Relaxed surfaces of Pr3Re2O10 (C2/m)

Miller indices refer to the conventional cell with roughly a = 7.8 Å, b = 7.8 Å, c = 7.1 Å, beta = 115.1°. A slab's termination, or an adsorbate's site, needn't be the most stable one. Unless it was free, the lattice is the bulk crystal's, which may come from another functional.

A (111) slab (40 O, 12 Pr and 8 Re atoms), relaxed in r2SCAN+rVV10:
60
Lattice="5.5071 0 0 -2.1705 9.9517 0 0 0 29.3358" pbc="T T F"
O 2.097 4.489 7.506
O 1.716 7.164 7.827
O 1.02 0.358 8.721
Re 2.395 5.774 8.653
O 4.088 6.288 8.83
Pr 2.467 2.239 8.862
O 4.799 2.54 8.905
O 3.713 0.166 9.122
Pr -0.024 8.387 9.56
Re 5.209 0.879 10.01
O 2.726 4.399 9.974
O 1.161 6.232 9.994
Pr -0.413 4.271 10.503
O 0.979 2.18 10.763
O -1.845 9.131 10.924
O 3.84 1.744 11.268
O 1.073 8.752 11.576
Re 4.532 0.113 12.199
O -0.773 6.64 12.219
Pr 2.381 6.61 12.233
O 1.04 4.633 12.335
O 3.874 4.274 12.603
Pr 2.092 2.611 12.993
O 0.429 0.885 13.159
O 2.771 8.55 13.455
O 3.27 0.657 13.552
Re -0.315 5.191 13.604
Pr -0.406 8.689 13.72
O 0.85 6.568 14.224
O 0.421 3.654 14.629
O 3.705 6.012 14.707
O 3.276 3.098 15.112
Pr 4.533 0.977 15.615
Re 4.441 4.475 15.732
O 0.857 9.009 15.784
O 1.356 1.116 15.881
O -1.81 8.781 16.177
Pr 2.035 7.055 16.342
O 0.253 5.392 16.733
O 3.086 5.033 17
O -0.607 3.026 17.117
Pr 1.746 3.056 17.103
Re -0.405 9.553 17.137
O 3.054 0.914 17.76
O 0.287 7.922 18.068
O 0.464 0.535 18.412
O 3.147 7.487 18.573
Pr -0.967 5.395 18.833
O 2.965 3.434 19.342
Re -1.082 8.787 19.326
O 1.401 5.267 19.362
Pr 4.151 1.279 19.775
O 0.414 9.5 20.213
O -0.672 7.126 20.431
O 0.038 3.378 20.506
Pr 1.659 7.427 20.474
O 3.106 9.308 20.615
Re 1.731 3.892 20.683
O 2.411 2.502 21.509
O 2.029 5.177 21.83

A (100) slab (60 O, 18 Pr and 12 Re atoms), relaxed in r2SCAN+rVV10:
90
Lattice="10.4962 0 0 0.9958 10.4498 0 0 0 25.0826" pbc="T T F"
O 0.684 1.809 7.726
O 3.877 4.726 7.717
O 6.43 7.034 7.726
O 9.624 9.95 7.717
O 6.486 4.405 7.971
O 1.736 9.63 7.971
O 8.551 2.149 8.129
O 3.801 7.374 8.129
O 4.957 0.315 8.216
Re 9.959 0.59 8.203
O 10.702 5.54 8.216
Re 5.209 5.815 8.203
Pr 1.628 3.973 9.042
Pr 7.375 9.198 9.042
Pr 5.642 2.4 9.056
Pr 8.561 5.057 9.055
Pr 0.892 7.625 9.056
Pr 3.811 10.282 9.055
O 3.26 2.187 9.601
O 9.006 7.412 9.601
Re 8.803 1.859 9.99
Re 4.053 7.084 9.99
O 10.191 0.33 10.052
O 7.279 0.704 10.084
O 10.097 3.27 10.091
O 5.441 5.555 10.052
O 2.529 5.929 10.084
O 5.347 8.495 10.091
O 7.521 3.267 10.307
O 2.771 8.491 10.307
O 4.715 0.591 11.245
O 10.461 5.816 11.245
O 2.214 0.6 11.539
O 4.936 3.081 11.543
O 2.067 3.499 11.536
O 7.96 5.825 11.539
O 10.682 8.306 11.543
O 7.813 8.724 11.536
Re 3.382 2.053 11.558
Re 9.128 7.278 11.558
O 8.952 1.697 11.924
O 4.201 6.922 11.924
Pr 0 0 12.541
Pr 6.643 1.269 12.544
Pr 9.6 3.956 12.539
Pr 5.746 5.225 12.541
Pr 1.892 6.494 12.543
Pr 4.85 9.181 12.539
O 7.291 3.528 13.159
O 2.54 8.753 13.159
O 3.679 1.726 13.547
O 0.81 2.144 13.54
Re 2.364 3.172 13.524
O 3.532 4.625 13.544
O 9.425 6.951 13.547
O 6.556 7.369 13.54
Re 8.11 8.397 13.525
O 9.278 9.85 13.543
O 1.031 4.634 13.837
O 6.777 9.859 13.837
O 8.721 1.958 14.776
O 3.971 7.183 14.776
O 6.145 1.954 14.992
O 8.963 4.521 14.999
O 6.051 4.895 15.03
O 1.395 7.179 14.991
O 4.213 9.746 14.999
O 1.3 10.12 15.03
Re 7.439 3.366 15.092
Re 2.689 8.591 15.092
O 2.486 3.038 15.481
O 8.232 8.263 15.481
Pr 7.682 0.168 16.027
Pr 4.117 1.252 16.041
Pr 10.6 2.825 16.027
Pr 2.931 5.393 16.027
Pr 9.863 6.477 16.041
Pr 5.85 8.05 16.027
Re 6.283 4.635 16.88
O 0.789 4.91 16.867
Re 1.533 9.86 16.88
O 6.536 10.135 16.867
O 7.691 3.076 16.954
O 2.941 8.301 16.954
O 9.756 0.82 17.111
O 5.006 6.045 17.111
O 1.869 0.499 17.366
O 5.062 3.416 17.356
O 7.614 5.725 17.366
O 10.808 8.641 17.356

A (11-2) slab (80 O, 24 Pr and 16 Re atoms), relaxed in r2SCAN+rVV10:
120
Lattice="11.0137 0 0 3.429 10.9417 0 0 0 28.0578" pbc="T T F"
O 2.311 6.549 6.668
O 7.816 6.547 6.666
O 6.7 4.304 8.145
O 12.207 4.305 8.145
Re 7.93 5.738 8.149
O 4.722 1.537 8.213
O 10.226 1.536 8.212
O 3.637 4.296 8.232
O 9.143 4.295 8.232
Re 2.423 5.739 8.15
Pr 2.469 2.227 8.463
Pr 7.975 2.227 8.463
O 3.759 6.639 9.185
O 9.266 6.639 9.181
O 4.563 10.937 9.319
O 10.071 10.937 9.32
O 6.76 6.456 9.491
O 12.266 6.456 9.491
Pr 5.263 8.461 9.529
Pr 10.77 8.461 9.528
O 12.862 10.35 9.62
O 7.355 10.351 9.62
Re 5.191 0.954 9.921
Re 10.697 0.954 9.92
Pr 5.195 4.566 9.992
Pr 10.702 4.566 9.991
O 0.919 2.505 10.178
O 6.426 2.505 10.179
O 3.752 2.22 10.481
O 9.258 2.219 10.481
O 3.74 8.924 11.135
O 9.247 8.924 11.134
O 6.577 8.636 11.358
O 12.084 8.636 11.358
Re 7.803 10.166 11.499
Re 13.31 10.166 11.498
O 4.845 6.371 11.555
O 10.35 6.37 11.555
Pr 2.49 6.747 11.732
Pr 7.995 6.747 11.733
O 5.657 0.681 11.903
O 11.164 0.681 11.902
O 3.035 0.141 12.319
O 8.542 0.141 12.318
Pr 2.011 2.359 12.34
Pr 7.519 2.359 12.341
O 6.569 4.645 12.259
O 12.075 4.645 12.258
O 3.86 4.221 12.81
O 9.367 4.22 12.811
Pr 5.101 8.957 13.286
Pr 10.608 8.957 13.286
O 8.218 9.448 13.311
O 13.724 9.448 13.311
Re 5.273 5.579 13.352
Re 10.779 5.579 13.351
O 6.533 7.044 13.612
O 12.04 7.044 13.61
O 3.864 6.783 13.842
O 9.371 6.783 13.842
O 5.885 2.548 14.151
O 11.391 2.548 14.151
O 3.215 2.287 14.381
O 8.722 2.287 14.382
Re 4.476 3.752 14.641
Re 9.983 3.752 14.642
Pr 4.648 0.374 14.706
Pr 10.154 0.374 14.707
O 4.959 10.825 14.681
O 10.467 10.824 14.681
O 5.888 5.11 15.182
O 11.395 5.111 15.181
O 3.18 4.686 15.734
O 8.687 4.686 15.734
Pr 2.229 6.972 15.651
Pr 7.737 6.972 15.652
O 6.713 9.19 15.674
O 12.22 9.19 15.674
O 4.091 8.65 16.089
O 9.598 8.65 16.09
Pr 1.753 2.584 16.259
Pr 7.259 2.584 16.26
O 4.903 2.96 16.437
O 10.412 2.961 16.438
Re 5.374 10.107 16.494
Re 10.881 10.107 16.494
O 3.171 0.695 16.634
O 8.678 0.695 16.635
O 0.501 0.407 16.858
O 6.008 0.407 16.858
O 5.997 7.111 17.511
O 11.504 7.112 17.511
O 3.323 6.826 17.813
O 8.83 6.826 17.815
Pr 4.553 4.765 18
Pr 10.06 4.765 18.002
Re 4.557 8.377 18.072
Re 10.065 8.377 18.073
O 5.822 9.922 18.372
O 11.329 9.923 18.373
Pr 4.485 0.87 18.464
Pr 9.992 0.87 18.464
O 2.989 2.875 18.501
O 8.496 2.875 18.501
O 3.107 9.336 18.673
O 8.614 9.336 18.674
O 5.99 2.692 18.807
O 11.496 2.692 18.811
Pr 7.279 7.104 19.53
Pr 12.787 7.104 19.529
Re 1.819 3.593 19.843
Re 7.325 3.592 19.842
O 3.048 5.027 19.847
O 6.111 5.035 19.76
O 8.555 5.026 19.848
O 11.619 5.036 19.761
O 5.027 7.794 19.779
O 10.536 7.795 19.78
O 1.932 2.784 21.326
O 7.437 2.782 21.325

A (021) slab (80 O, 24 Pr and 16 Re atoms), relaxed in r2SCAN+rVV10 with the first 44 atoms held:
120
Lattice="10.1857 0 0 0.4288 11.4584 0 0 0 28.6601" pbc="T T F"
Re 4.224 0.915 12.086
Re 9.531 6.644 12.086
O 8.504 4.907 12.348
O 3.626 10.636 12.348
Pr 0.827 1.292 12.622
Pr 6.134 7.021 12.622
Pr 7.225 2.743 12.671
Pr 3.439 4.193 12.72
Pr 2.347 8.472 12.671
Pr 8.746 9.923 12.72
O 5.947 0.579 12.994
O 1.069 6.308 12.994
Re 10.227 4.571 13.256
Re 5.349 10.3 13.256
O 3.289 1.627 13.539
O 8.596 7.357 13.539
O 9.427 2.857 13.609
O 4.549 8.587 13.609
O 5.871 4.553 13.699
O 0.992 10.282 13.699
O 1.636 3.901 14.244
O 6.944 9.63 14.244
O 8.681 0.091 14.416
O 3.802 5.82 14.416
O 9.754 5.168 14.961
O 4.875 10.897 14.961
O 0.89 1.134 15.051
O 7.028 2.365 15.121
O 6.197 6.864 15.051
O 2.15 8.094 15.121
Re 5.397 5.15 15.404
Re 0.519 10.88 15.404
O 4.37 3.413 15.666
O 9.678 9.143 15.666
Pr 2 5.528 15.94
Pr 7.307 11.257 15.94
Pr 3.092 1.249 15.989
Pr 9.491 2.7 16.038
Pr 8.399 6.979 15.989
Pr 4.612 8.429 16.038
O 7.12 4.815 16.312
O 2.242 10.544 16.312
Re 6.094 3.077 16.574
Re 1.215 8.807 16.574
O 8.247 2.15 7.003
O 3.371 7.878 7.002
O 2.695 2.338 8.468
O 9.158 4.224 8.499
O 5.129 5.194 8.509
O 8.002 8.067 8.468
O 4.28 9.953 8.499
O 10.436 10.923 8.508
Re 8.438 2.458 8.661
Re 3.56 8.186 8.661
O 7.358 0.695 9.038
O 2.48 6.424 9.037
Pr 2.192 0.159 9.302
Pr 7.499 5.888 9.302
O 10.163 2.027 9.438
Pr 4.715 2.835 9.395
Pr 1.24 4.058 9.354
O 5.284 7.756 9.438
Pr 10.022 8.565 9.395
Pr 6.547 9.787 9.354
O 7.133 3.232 9.687
O 2.254 8.961 9.684
Re 9.065 0.351 9.845
Re 4.186 6.08 9.845
O 4.69 0.396 10.359
O 3.327 4.422 10.38
O 9.997 6.125 10.359
O 8.634 10.152 10.38
O 5.784 5.464 10.919
O 0.905 11.193 10.919
O 2.632 1.631 11.132
O 7.94 7.361 11.132
O 8.649 1.111 11.56
O 3.77 6.84 11.559
O 5.025 2.653 11.748
O 10.332 8.382 11.748
O 0.937 3.839 11.769
O 6.244 9.568 11.769
O 9.381 0.153 16.891
O 5.292 1.339 16.912
O 4.502 5.882 16.891
O 0.414 7.068 16.912
O 1.668 2.881 17.1
O 6.976 8.61 17.101
O 7.685 2.361 17.528
O 2.806 8.09 17.528
O 9.841 4.258 17.741
O 4.962 9.987 17.741
O 5.627 3.596 18.301
O 2.112 5.299 18.28
O 0.749 9.325 18.301
O 7.419 11.028 18.28
Re 1.253 3.641 18.815
Re 6.56 9.37 18.815
O 3.184 0.76 18.973
O 8.492 6.489 18.976
O 0.154 1.965 19.222
O 5.462 7.695 19.222
Pr 5.602 1.156 19.265
Pr 4.199 5.664 19.306
Pr 0.724 6.886 19.265
Pr 9.506 11.393 19.306
Pr 8.126 3.833 19.358
Pr 3.247 9.562 19.358
O 2.96 3.297 19.622
O 8.266 9.027 19.623
Re 1.88 1.534 19.999
Re 7.186 7.264 20
O 7.622 1.654 20.192
O 0.31 4.527 20.152
O 6.466 5.497 20.161
O 2.744 7.383 20.192
O 5.617 10.257 20.151
O 1.588 11.226 20.161
O 2.07 1.842 21.657
O 7.375 7.572 21.658

A (11-1) slab (40 O, 12 Pr and 8 Re atoms, net moment 0.2 μB), relaxed in r2SCAN+rVV10 with the first 34 atoms held:
60
Lattice="5.5071 0 0 2.1093 7.2237 0 0 0 34.9434" pbc="T T F"
O 1.027 0.05 12.563
O 6.999 5.354 12.647
O 3.913 0.71 12.91
Pr 4.649 5.059 12.853
O 5.955 2.739 13.331
O 3.293 3.142 13.497
Re 7.419 6.84 13.906
Re 4.569 1.949 14.304
O 3.188 5.647 14.712
O 6.033 6.051 14.878
O 0.459 0.855 15.299
Pr 1.832 3.73 15.357
O 3.344 1.515 15.647
O 4.989 3.435 15.563
Pr 4.31 6.718 16.538
O 3.167 4.698 17.43
O 1.523 2.778 17.514
Pr 4.68 2.483 17.72
O 6.053 5.358 17.777
O 0.478 0.162 18.198
O 3.324 0.566 18.364
Re 1.943 4.264 18.773
Re 6.708 6.597 19.171
O 3.218 3.071 19.579
O 6.064 3.474 19.745
Pr 1.863 1.154 20.223
O 2.599 5.503 20.166
O 5.019 0.859 20.43
O 5.484 6.163 20.514
Pr 4.341 4.142 21.405
O 3.198 2.121 22.296
O 1.553 0.202 22.381
O 6.083 2.781 22.644
Pr 6.819 7.13 22.587
O 0.548 1.81 7.541
O 3.788 3.152 8.178
Pr 2.411 0.31 8.253
O 5.8 5.479 8.38
O 3.184 5.693 8.564
Re 5.319 2.246 9.105
Re 4.512 4.527 9.303
O 3.998 1.15 9.805
O 1.053 0.967 9.946
O 6.088 3.507 10.274
Pr 1.815 6.163 10.491
O 4.913 6.043 10.636
O 3.425 4.057 10.814
Pr 2.204 2.059 11.723
O 2.493 4.732 22.976
O 5.432 5.267 23.3
Re 1.93 1.719 23.591
Re 1.206 4.096 24.158
O 3.284 0.523 24.329
O 0.629 0.859 24.655
O 2.558 2.869 25.066
Pr 4.1 5.907 25.234
O 5.362 3.569 25.29
O 1.704 5.512 25.304
Pr 4.255 1.365 26.143
O 4.87 7.182 26.903

A (111) slab (60 O, 18 Pr and 12 Re atoms), relaxed in r2SCAN+rVV10 with the first 36 atoms held:
90
Lattice="5.5071 0 0 -2.1705 9.9517 0 0 0 36.4013" pbc="T T F"
Pr -0.43 8.723 13.757
O 0.905 6.494 14.272
O 0.336 3.649 14.49
O 3.79 6.017 14.846
O 3.222 3.172 15.063
Pr 4.557 0.943 15.579
Re 4.446 4.396 15.767
O 0.925 8.954 15.767
O 1.4 1.083 15.91
O -1.736 8.708 16.127
Pr 2.048 6.945 16.434
O 0.325 5.183 16.742
O 4.866 2.855 16.959
O 3.171 4.936 17.102
Re -0.35 9.495 17.101
Pr 1.709 2.995 17.29
O 3.045 0.766 17.805
O 0.306 7.874 18.023
O 0.423 0.289 18.378
O 3.191 7.396 18.596
Pr -0.981 5.167 19.111
O 3.065 3.226 19.299
Re -1.092 8.62 19.3
O 1.37 5.308 19.443
O 0.404 2.98 19.66
Pr 4.188 1.218 19.967
O 0.294 9.407 20.275
O -0.671 7.079 20.491
Re 1.79 3.767 20.634
O 3.14 9.161 20.635
Pr 1.679 7.22 20.823
O 3.014 4.99 21.338
O 2.446 2.146 21.556
O 0.392 4.513 21.911
O -0.176 1.669 22.129
Pr -1.011 9.392 22.644
O 2.065 4.556 7.49
O 1.693 7.229 7.825
Re 2.359 5.831 8.65
O 0.991 0.408 8.697
Pr 2.436 2.295 8.828
O 4.053 6.341 8.849
O 4.774 2.593 8.885
O 3.68 0.233 9.116
Pr -0.045 8.444 9.544
Re 5.187 0.929 9.995
O 2.687 4.438 9.957
O 1.124 6.281 9.987
Pr -0.456 4.309 10.486
O 0.964 2.223 10.736
O -1.876 9.178 10.894
O 3.845 1.814 11.268
O 1.055 8.809 11.556
Re 4.511 0.156 12.187
Pr 2.36 6.65 12.23
O 0.984 4.684 12.289
O -0.782 6.746 12.297
O 3.796 4.411 12.599
Pr 2.079 2.662 12.961
O 0.424 0.906 13.153
O 2.74 8.593 13.441
O 3.247 0.698 13.536
Re -0.331 5.232 13.61
Re 1.06 2.931 22.791
O 2.989 7.465 22.866
O 1.326 9.521 22.96
O 0.304 7.257 23.248
Pr 4.157 5.501 23.44
O 2.44 3.752 23.803
O 1.511 1.417 24.105
O -0.256 3.479 24.113
Pr 3.876 1.513 24.171
Re 1.725 8.007 24.215
O 3.011 9.306 24.845
O 2.391 6.349 25.133
O 0.435 8.937 25.508
O -0.235 5.94 25.665
Pr 1.184 3.854 25.915
O -0.395 1.881 26.414
O 3.549 3.725 26.445
Re 1.049 7.234 26.406
Pr -1.397 9.67 26.858
O 2.556 7.93 27.285
O 1.462 5.57 27.516
O 2.183 1.822 27.553
Pr 3.8 5.868 27.573
O -0.262 7.755 27.705
Re 3.877 2.332 27.752
O 4.542 0.933 28.577
O 4.171 3.607 28.912
